Relaxed crystal structures

Fe19Si12O48 (P-1), relaxed in r2SCAN+U:
{"group": "P-1", "cell": {"a": 7.58, "b": 11.308, "c": 11.333, "alpha": 68.41, "beta": 74.8, "gamma": 81.65}, "sites": [["Fe", "1a", 0, 0, 0], ["Fe", "2i", 0.0705, 0.3257, 0.2724], ["Fe", "2i", 0.071, 0.3276, 0.7757], ["Fe", "2i", 0.2577, 0.0105, 0.2239], ["Fe", "2i", 0.2646, 0.0053, 0.7271], ["Fe", "2i", 0.3173, 0.8361, 0.5058], ["Fe", "2i", 0.3209, 0.3415, 0.4954], ["Fe", "2i", 0.3309, 0.3375, -0.0012], ["Fe", "2i", 0.3993, 0.6634, 0.2714], ["Fe", "2i", 0.413, 0.6642, 0.7815], ["Si", "2i", 0.0144, 0.7641, 0.4021], ["Si", "2i", 0.0517, 0.8038, 0.9024], ["Si", "2i", 0.2758, 0.5315, 0.1004], ["Si", "2i", 0.3243, 0.5681, 0.5979], ["Si", "2i", 0.3365, 0.096, 0.4078], ["Si", "2i", 0.3856, 0.1353, 0.9029], ["O", "2i", 0.0195, 0.0442, 0.169], ["O", "2i", 0.0303, 0.794, 0.0525], ["O", "2i", 0.0608, 0.2998, 0.1088], ["O", "2i", 0.0611, 0.528, 0.1825], ["O", "2i", 0.0811, 0.3171, 0.4482], ["O", "2i", 0.1297, 0.6742, 0.3192], ["O", "2i", 0.1353, 0.8746, 0.3919], ["O", "2i", 0.1611, 0.191, 0.6698], ["O", "2i", 0.185, 0.1454, 0.3188], ["O", "2i", 0.2039, 0.6668, 0.6691], ["O", "2i", 0.2172, 0.452, 0.606], ["O", "2i", 0.2619, 0.8153, 0.8166], ["O", "2i", 0.2583, 0.0014, 0.5557], ["O", "2i", 0.2681, 0.0331, 0.8927], ["O", "2i", 0.2994, 0.5338, 0.9542], ["O", "2i", 0.321, 0.2868, 0.8274], ["O", "2i", 0.3345, 0.3804, 0.1786], ["O", "2i", 0.3654, 0.1301, 0.0515], ["O", "2i", 0.3945, 0.6336, 0.1104], ["O", "2i", 0.4024, 0.8627, 0.1804], ["O", "2i", 0.4085, 0.6656, 0.4491], ["O", "2i", 0.4525, 0.2049, 0.4109], ["O", "2i", 0.4603, 0.9983, 0.3326], ["O", "2i", 0.4949, 0.4788, 0.3381]]}

FeV2O6 (C2/m), relaxed in HSE06:
{"group": "C2/m", "cell": {"a": 9.897, "b": 3.549, "c": 6.882, "beta": 99.84}, "sites": [["Fe", "2a", 0, 0, 0], ["V", "4i", 0.252, 0.5, 0.3139], ["O", "4i", 0.1175, 0.5, 0.1351], ["O", "4i", 0.3916, 0.5, 0.2187], ["O", "4i", 0.2558, 0.5, 0.6049]]}

Fe9Al7O24 (P1), relaxed in r2SCAN+U:
{"group": "P1", "cell": {"a": 5.014, "b": 8.603, "c": 9.288, "alpha": 90.25, "beta": 90.06, "gamma": 89.89}, "sites": [["Fe", "1a", 0, 0, 0], ["Fe", "1a", -0.0047, 0.3182, 0.7769], ["Fe", "1a", 0.0137, 0.6921, 0.7861], ["Fe", "1a", 0.351, 0.6234, 0.2801], ["Fe", "1a", 0.3717, 0.3071, 0.4993], ["Fe", "1a", 0.5093, 0.1183, 0.7854], ["Fe", "1a", 0.8531, 0.1915, 0.2813], ["Fe", "1a", 0.8655, 0.5052, 0.5042], ["Fe", "1a", 0.8663, 0.8185, 0.2753], ["Al", "1a", 0.0154, 0.0007, 0.5774], ["Al", "1a", 0.3496, 0.3119, 0.081], ["Al", "1a", 0.3676, 0.9961, 0.2732], ["Al", "1a", 0.4972, 0.8055, 1.0019], ["Al", "1a", 0.4964, 0.5005, 0.778], ["Al", "1a", 0.5112, 0.8127, 0.5809], ["Al", "1a", 0.8446, 0.5016, 0.0783], ["O", "1a", 0.0199, 0.6542, 0.3827], ["O", "1a", 0.0205, 0.325, 0.4125], ["O", "1a", 0.0452, 0.9969, 0.3856], ["O", "1a", 0.1734, 0.4882, 0.6629], ["O", "1a", 0.1801, 0.8323, 0.6386], ["O", "1a", 0.1817, 0.1464, 0.1509], ["O", "1a", 0.174, 0.4799, 0.1383], ["O", "1a", 0.1955, 0.1613, 0.648], ["O", "1a", 0.2187, 0.8352, 0.1545], ["O", "1a", 0.3472, 0.6571, 0.8862], ["O", "1a", 0.3452, 0.3226, 0.8892], ["O", "1a", 0.3469, 0.9763, 0.9113], ["O", "1a", 0.5224, 0.4879, 0.406], ["O", "1a", 0.5193, 0.8239, 0.3882], ["O", "1a", 0.5235, 0.1521, 0.3784], ["O", "1a", 0.6555, 0.3408, 0.6596], ["O", "1a", 0.6618, 0.6663, 0.1396], ["O", "1a", 0.6849, 0.982, 0.6366], ["O", "1a", 0.6801, 0.3334, 0.1389], ["O", "1a", 0.6812, 0.649, 0.6526], ["O", "1a", 0.688, 0.9812, 0.157], ["O", "1a", 0.8205, 0.4981, 0.8877], ["O", "1a", 0.8274, 0.8247, 0.914], ["O", "1a", 0.8415, 0.1533, 0.8848]]}
